Relaxed surfaces of MgZn11Ni8Ge4 (Imm2)

Miller indices refer to the conventional cell with roughly a = 7.7 Å, b = 7.6 Å, c = 10.8 Å. A slab's termination, or an adsorbate's site, needn't be the most stable one. Unless it was free, the lattice is the bulk crystal's, which may come from another functional.

A (001) slab (8 Ge, 2 Mg, 16 Ni and 22 Zn atoms), relaxed in RPBE with the first 19 atoms held:
48
Lattice="7.7858 0 0 0 7.8948 0 0 0 24.5929" pbc="T T F"
Ni 1.371 3.947 10.188
Ni 6.415 3.947 10.188
Ge 0 1.971 10.551
Ge 0 5.924 10.551
Ni 1.375 0 10.967
Ni 6.41 0 10.967
Zn 3.893 0 11.238
Zn 2.448 2.441 11.929
Zn 5.338 2.441 11.929
Zn 2.448 5.453 11.929
Zn 5.338 5.453 11.929
Zn 0 3.947 12.664
Ni 0 1.407 12.907
Ni 0 6.487 12.907
Ge 1.919 0 13.344
Ge 5.867 0 13.344
Ni 3.893 1.348 13.71
Ni 3.893 6.547 13.71
Mg 3.893 3.947 13.966
Zn 3.893 0 7.643
Ge 1.906 3.947 7.59
Ge 5.879 3.947 7.59
Ni 3.893 2.644 7.66
Ni 3.893 5.251 7.66
Mg 0 0 8.221
Ni 0 2.673 8.285
Ni 0 5.222 8.285
Zn 2.315 1.549 9.168
Zn 5.471 1.549 9.168
Zn 2.315 6.345 9.168
Zn 5.471 6.345 9.168
Zn 3.893 3.947 9.974
Zn 1.483 2.534 14.576
Zn 6.303 2.534 14.576
Zn 1.483 5.361 14.576
Zn 6.303 5.361 14.576
Zn 0 0 15.386
Ni 2.567 0 15.696
Ni 5.219 0 15.696
Ge 3.893 1.97 16.253
Ge 3.893 5.925 16.253
Ni 2.524 3.947 16.417
Ni 5.262 3.947 16.417
Zn 0 3.947 16.988
Zn 1.326 1.678 17.149
Zn 6.459 1.678 17.149
Zn 1.326 6.217 17.149
Zn 6.459 6.217 17.149

A (001) slab with O added as an adsorbate (8 Ge, 2 Mg, 16 Ni, 1 O and 22 Zn atoms), relaxed in RPBE with the first 32 atoms held:
49
Lattice="7.7858 0 0 0 7.8948 0 0 0 24.5929" pbc="T T F"
Ge 1.906 3.947 6.34
Ge 5.879 3.947 6.34
Zn 3.893 0 6.393
Ni 3.893 2.644 6.41
Ni 3.893 5.251 6.41
Mg 0 0 6.971
Ni 0 2.673 7.035
Ni 0 5.222 7.035
Zn 2.315 1.549 7.918
Zn 5.471 1.549 7.918
Zn 2.315 6.345 7.918
Zn 5.471 6.345 7.918
Zn 3.893 3.947 8.724
Ni 1.371 3.947 8.938
Ni 6.415 3.947 8.938
Ge 0 1.971 9.301
Ge 0 5.924 9.301
Ni 1.375 0 9.717
Ni 6.41 0 9.717
Zn 3.893 0 9.988
Zn 2.448 2.441 10.679
Zn 5.338 2.441 10.679
Zn 2.448 5.453 10.679
Zn 5.338 5.453 10.679
Zn 0 3.947 11.414
Ni 0 1.407 11.657
Ni 0 6.487 11.657
Ge 1.919 0 12.094
Ge 5.867 0 12.094
Ni 3.893 1.348 12.46
Ni 3.893 6.547 12.46
Mg 3.893 3.947 12.716
Zn 1.479 5.352 13.309
Zn 6.307 5.352 13.309
Zn 1.44 2.524 13.398
Zn 6.345 2.524 13.398
Zn 0 7.877 14.091
Ni 2.563 0.027 14.454
Ni 5.223 0.027 14.454
Ge 3.893 2.018 14.948
Ge 3.893 5.972 15.018
Ni 2.544 4 15.122
Ni 5.242 4 15.122
Zn 0 4.016 15.875
Zn 1.325 6.252 15.879
Zn 6.461 6.252 15.879
Zn 1.486 1.526 16.033
Zn 6.299 1.526 16.033
O 0 2.308 16.959

A (001) slab with O added as an adsorbate (8 Ge, 2 Mg, 16 Ni, 1 O and 22 Zn atoms), relaxed in RPBE with the first 31 atoms held:
49
Lattice="7.7858 0 0 0 7.8948 0 0 0 24.5929" pbc="T T F"
Zn 1.326 1.678 6.194
Zn 6.459 1.678 6.194
Zn 1.326 6.217 6.194
Zn 6.459 6.217 6.194
Zn 0 3.947 6.355
Ni 2.524 3.947 6.926
Ni 5.262 3.947 6.926
Ge 3.893 1.97 7.09
Ge 3.893 5.925 7.09
Ni 2.567 0 7.647
Ni 5.219 0 7.647
Zn 0 0 7.957
Zn 1.483 2.534 8.767
Zn 6.303 2.534 8.767
Zn 1.483 5.361 8.767
Zn 6.303 5.361 8.767
Mg 3.893 3.947 9.377
Ni 3.893 1.348 9.633
Ni 3.893 6.547 9.633
Ge 1.919 0 9.999
Ge 5.867 0 9.999
Ni 0 1.407 10.436
Ni 0 6.487 10.436
Zn 0 3.947 10.679
Zn 2.448 2.441 11.414
Zn 5.338 2.441 11.414
Zn 2.448 5.453 11.414
Zn 5.338 5.453 11.414
Zn 3.893 0 12.105
Ni 1.375 0 12.376
Ni 6.41 0 12.376
Ge 0.019 1.97 12.78
Ge 0.017 5.944 12.803
Ni 1.38 3.977 13.157
Ni 6.4 3.98 13.159
Zn 3.882 3.937 13.367
Zn 5.401 1.604 14.042
Zn 5.404 6.293 14.066
Zn 2.344 1.486 14.191
Zn 2.255 6.501 14.411
Ni 0.02 2.734 14.992
Ni 7.742 5.239 15.128
Mg 7.51 0.216 15.311
Ni 3.97 5.165 15.639
Ni 3.966 2.525 15.741
Ge 1.991 3.838 15.677
Ge 5.915 3.865 15.799
Zn 4.081 7.854 15.756
O 0.858 6.708 15.901

A (001) slab with CO added as an adsorbate (1 C, 8 Ge, 2 Mg, 16 Ni, 1 O and 22 Zn atoms), relaxed in RPBE with the first 31 atoms held:
50
Lattice="7.7858 0 0 0 7.8948 0 0 0 24.5929" pbc="T T F"
Zn 1.326 1.678 6.194
Zn 6.459 1.678 6.194
Zn 1.326 6.217 6.194
Zn 6.459 6.217 6.194
Zn 0 3.947 6.355
Ni 2.524 3.947 6.926
Ni 5.262 3.947 6.926
Ge 3.893 1.97 7.09
Ge 3.893 5.925 7.09
Ni 2.567 0 7.647
Ni 5.219 0 7.647
Zn 0 0 7.957
Zn 1.483 2.534 8.767
Zn 6.303 2.534 8.767
Zn 1.483 5.361 8.767
Zn 6.303 5.361 8.767
Mg 3.893 3.947 9.377
Ni 3.893 1.348 9.633
Ni 3.893 6.547 9.633
Ge 1.919 0 9.999
Ge 5.867 0 9.999
Ni 0 1.407 10.436
Ni 0 6.487 10.436
Zn 0 3.947 10.679
Zn 2.448 2.441 11.414
Zn 5.338 2.441 11.414
Zn 2.448 5.453 11.414
Zn 5.338 5.453 11.414
Zn 3.893 0 12.105
Ni 1.375 0 12.376
Ni 6.41 0 12.376
Ge -0.001 1.996 12.772
Ge -0.001 5.939 12.817
Ni 1.374 3.991 13.184
Ni 6.411 3.991 13.183
Zn 3.892 3.867 13.36
Zn 2.395 6.301 14.083
Zn 5.389 6.302 14.083
Zn 2.323 1.513 14.171
Zn 5.462 1.511 14.173
Mg 0 0.033 14.972
Ni -0.001 2.678 15.037
Ni 7.783 5.262 15.296
Ni 3.892 5.178 15.644
Ni 3.891 2.522 15.737
Ge 1.945 3.84 15.718
Ge 5.838 3.838 15.717
Zn 3.891 7.819 15.709
C 7.774 6.108 16.843
O 7.766 6.487 17.947

A (001) slab (8 Ge, 2 Mg, 16 Ni and 22 Zn atoms), relaxed in RPBE with the first 31 atoms held:
48
Lattice="7.7858 0 0 0 7.8948 0 0 0 24.5929" pbc="T T F"
Zn 1.326 1.678 6.194
Zn 6.459 1.678 6.194
Zn 1.326 6.217 6.194
Zn 6.459 6.217 6.194
Zn 0 3.947 6.355
Ni 2.524 3.947 6.926
Ni 5.262 3.947 6.926
Ge 3.893 1.97 7.09
Ge 3.893 5.925 7.09
Ni 2.567 0 7.647
Ni 5.219 0 7.647
Zn 0 0 7.957
Zn 1.483 2.534 8.767
Zn 6.303 2.534 8.767
Zn 1.483 5.361 8.767
Zn 6.303 5.361 8.767
Mg 3.893 3.947 9.377
Ni 3.893 1.348 9.633
Ni 3.893 6.547 9.633
Ge 1.919 0 9.999
Ge 5.867 0 9.999
Ni 0 1.407 10.436
Ni 0 6.487 10.436
Zn 0 3.947 10.679
Zn 2.448 2.441 11.414
Zn 5.338 2.441 11.414
Zn 2.448 5.453 11.414
Zn 5.338 5.453 11.414
Zn 3.893 0 12.105
Ni 1.375 0 12.376
Ni 6.41 0 12.376
Ge 0 1.965 12.794
Ge 0 5.934 12.797
Ni 1.383 3.949 13.132
Ni 6.403 3.949 13.132
Zn 3.893 3.948 13.362
Zn 2.315 1.558 14.169
Zn 5.471 1.56 14.168
Zn 2.318 6.334 14.169
Zn 5.468 6.334 14.168
Mg 7.784 -0.001 15.118
Ni 0 2.67 15.053
Ni 0 5.216 15.053
Zn 3.894 0 15.69
Ni 3.893 2.643 15.676
Ge 1.909 3.946 15.746
Ge 5.878 3.944 15.748
Ni 3.894 5.253 15.684

A (110) slab with O added as an adsorbate (8 Ge, 2 Mg, 16 Ni, 1 O and 22 Zn atoms), relaxed in RPBE with the first 32 atoms held:
49
Lattice="7.8121 0 0 0.0568 7.8119 0 0 0 24.7" pbc="T T F"
Ge 2.139 0.14 6.349
Ge 5.958 0.163 6.35
Zn 0.151 4.062 6.344
Ni 0.151 1.46 6.405
Ni 0.184 6.667 6.44
Zn 4.097 4.054 6.909
Ni 4.057 1.472 7.013
Ni 4.109 6.646 7.016
Zn 1.814 2.591 7.827
Zn 1.844 5.509 7.819
Zn 6.319 2.573 7.853
Zn 6.366 5.538 7.894
Zn 0.136 0.202 8.67
Ni 5.426 0.109 8.922
Ni 2.666 0.161 8.892
Ge 4.057 5.993 9.334
Ge 4.072 2.074 9.352
Ni 2.669 4.029 9.739
Ni 5.432 4.039 9.73
Zn 0.136 3.998 9.982
Zn 6.534 1.506 10.718
Zn 1.578 1.591 10.689
Mg 1.589 6.487 10.718
Zn 6.485 6.463 10.746
Zn 4.032 0.11 11.454
Ni 4.01 2.627 11.706
Ni 4.039 5.39 11.697
Ge 2.065 4.016 12.102
Ge 5.985 3.972 12.084
Ni 0.127 2.604 12.514
Ni 0.095 5.365 12.543
Zn 0.056 0.08 12.804
Zn 2.513 1.474 13.408
Zn 2.553 6.505 13.376
Zn 5.551 6.502 13.35
Zn 5.452 1.515 13.473
Zn 4.017 3.982 14.092
Ni 1.444 3.952 14.466
Ni 6.567 3.962 14.467
Ge 0.073 1.992 14.994
Ge 0.117 5.849 15.14
Ni 1.409 0.01 15.152
Ni 6.549 0.017 15.166
Zn 3.971 0.02 15.89
Zn 2.715 5.577 15.928
Zn 5.347 5.62 15.925
Zn 2.463 2.449 16.07
Mg 5.474 2.507 16.327
O 3.901 1.677 17.043

A (110) slab with CO added as an adsorbate (1 C, 8 Ge, 2 Mg, 16 Ni, 1 O and 22 Zn atoms), relaxed in RPBE with the first 33 atoms held:
50
Lattice="7.8121 0 0 0.0568 7.8119 0 0 0 24.7" pbc="T T F"
Mg 5.356 2.463 5.964
Zn 2.598 2.292 6.233
Zn 2.729 5.557 6.235
Zn 5.355 5.618 6.233
Zn 3.973 0.062 6.503
Ni 1.43 0.047 6.996
Ni 6.518 0.061 6.973
Ge 0.123 5.893 7.084
Ge 0.073 2.025 7.162
Ni 1.442 3.963 7.744
Ni 6.582 3.987 7.745
Zn 4.016 3.96 8.095
Zn 5.495 1.515 8.769
Zn 2.545 6.481 8.796
Zn 5.549 6.493 8.823
Zn 2.476 1.455 8.855
Zn 0.056 0.08 9.396
Ni 0.127 2.604 9.686
Ni 0.095 5.365 9.657
Ge 2.065 4.016 10.098
Ge 5.985 3.972 10.116
Ni 4.01 2.627 10.494
Ni 4.039 5.39 10.503
Zn 4.032 0.11 10.746
Zn 6.534 1.506 11.482
Zn 1.578 1.591 11.511
Mg 1.589 6.487 11.482
Zn 6.485 6.463 11.454
Zn 0.136 3.998 12.218
Ni 2.669 4.029 12.461
Ni 5.432 4.039 12.47
Ge 4.072 2.074 12.848
Ge 4.057 5.993 12.866
Ni 5.422 0.095 13.304
Ni 2.674 0.14 13.36
Zn 0.142 0.284 13.53
Zn 6.477 5.615 14.182
Zn 6.352 2.617 14.346
Zn 1.747 5.586 14.267
Zn 1.79 2.624 14.374
Zn 4.088 4.016 14.932
Ni 4.061 1.492 15.185
Ni 4.112 6.631 15.375
Ni 0.192 6.737 15.747
Ge 2.109 0.248 15.844
Ge 5.997 0.259 15.813
Ni 0.151 1.566 15.856
Zn 0.162 4.146 15.87
C 4.125 5.792 16.934
O 4.132 5.386 18.023

A (110) slab with CO added as an adsorbate (1 C, 8 Ge, 2 Mg, 16 Ni, 1 O and 22 Zn atoms), relaxed in RPBE with the first 32 atoms held:
50
Lattice="7.8121 0 0 0.0568 7.8119 0 0 0 24.7" pbc="T T F"
Ge 2.139 0.14 6.349
Ge 5.958 0.163 6.35
Zn 0.151 4.062 6.344
Ni 0.151 1.46 6.405
Ni 0.184 6.667 6.44
Zn 4.097 4.054 6.909
Ni 4.057 1.472 7.013
Ni 4.109 6.646 7.016
Zn 1.814 2.591 7.827
Zn 1.844 5.509 7.819
Zn 6.319 2.573 7.853
Zn 6.366 5.538 7.894
Zn 0.136 0.202 8.67
Ni 5.426 0.109 8.922
Ni 2.666 0.161 8.892
Ge 4.057 5.993 9.334
Ge 4.072 2.074 9.352
Ni 2.669 4.029 9.739
Ni 5.432 4.039 9.73
Zn 0.136 3.998 9.982
Zn 6.534 1.506 10.718
Zn 1.578 1.591 10.689
Mg 1.589 6.487 10.718
Zn 6.485 6.463 10.746
Zn 4.032 0.11 11.454
Ni 4.01 2.627 11.706
Ni 4.039 5.39 11.697
Ge 2.065 4.016 12.102
Ge 5.985 3.972 12.084
Ni 0.127 2.604 12.514
Ni 0.095 5.365 12.543
Zn 0.056 0.08 12.804
Zn 2.467 1.456 13.331
Zn 2.545 6.467 13.406
Zn 5.565 6.533 13.433
Zn 5.509 1.481 13.478
Zn 3.988 3.944 14.081
Ni 1.419 3.975 14.452
Ni 6.547 3.985 14.452
Ge 0.056 2.028 14.977
Ge 0.088 5.907 15.047
Ni 1.385 0.053 15.152
Zn 3.861 0.052 15.641
Ni 6.449 0.075 15.658
Zn 2.556 2.317 15.961
Zn 2.667 5.524 15.987
Zn 5.26 5.538 15.967
Mg 5.297 2.513 16.248
C 6.468 0.13 17.435
O 6.563 0.117 18.598

A (110) slab (8 Ge, 2 Mg, 16 Ni and 22 Zn atoms), relaxed in RPBE with the first 33 atoms held:
48
Lattice="7.8121 0 0 0.0568 7.8119 0 0 0 24.7" pbc="T T F"
Mg 5.356 2.463 5.964
Zn 2.598 2.292 6.233
Zn 2.729 5.557 6.235
Zn 5.355 5.618 6.233
Zn 3.973 0.062 6.503
Ni 1.43 0.047 6.996
Ni 6.518 0.061 6.973
Ge 0.123 5.893 7.084
Ge 0.073 2.025 7.162
Ni 1.442 3.963 7.744
Ni 6.582 3.987 7.745
Zn 4.016 3.96 8.095
Zn 5.495 1.515 8.769
Zn 2.545 6.481 8.796
Zn 5.549 6.493 8.823
Zn 2.476 1.455 8.855
Zn 0.056 0.08 9.396
Ni 0.127 2.604 9.686
Ni 0.095 5.365 9.657
Ge 2.065 4.016 10.098
Ge 5.985 3.972 10.116
Ni 4.01 2.627 10.494
Ni 4.039 5.39 10.503
Zn 4.032 0.11 10.746
Zn 6.534 1.506 11.482
Zn 1.578 1.591 11.511
Mg 1.589 6.487 11.482
Zn 6.485 6.463 11.454
Zn 0.136 3.998 12.218
Ni 2.669 4.029 12.461
Ni 5.432 4.039 12.47
Ge 4.072 2.074 12.848
Ge 4.057 5.993 12.866
Ni 5.434 0.117 13.266
Ni 2.66 0.171 13.323
Zn 0.136 0.204 13.529
Zn 6.323 2.567 14.339
Zn 6.37 5.546 14.297
Zn 1.816 2.587 14.371
Zn 1.85 5.513 14.379
Ni 4.063 1.476 15.19
Ni 4.112 6.642 15.184
Zn 4.105 4.054 15.288
Ge 5.959 0.159 15.845
Ni 0.152 1.458 15.797
Zn 0.151 4.062 15.844
Ni 0.188 6.668 15.76
Ge 2.143 0.142 15.855
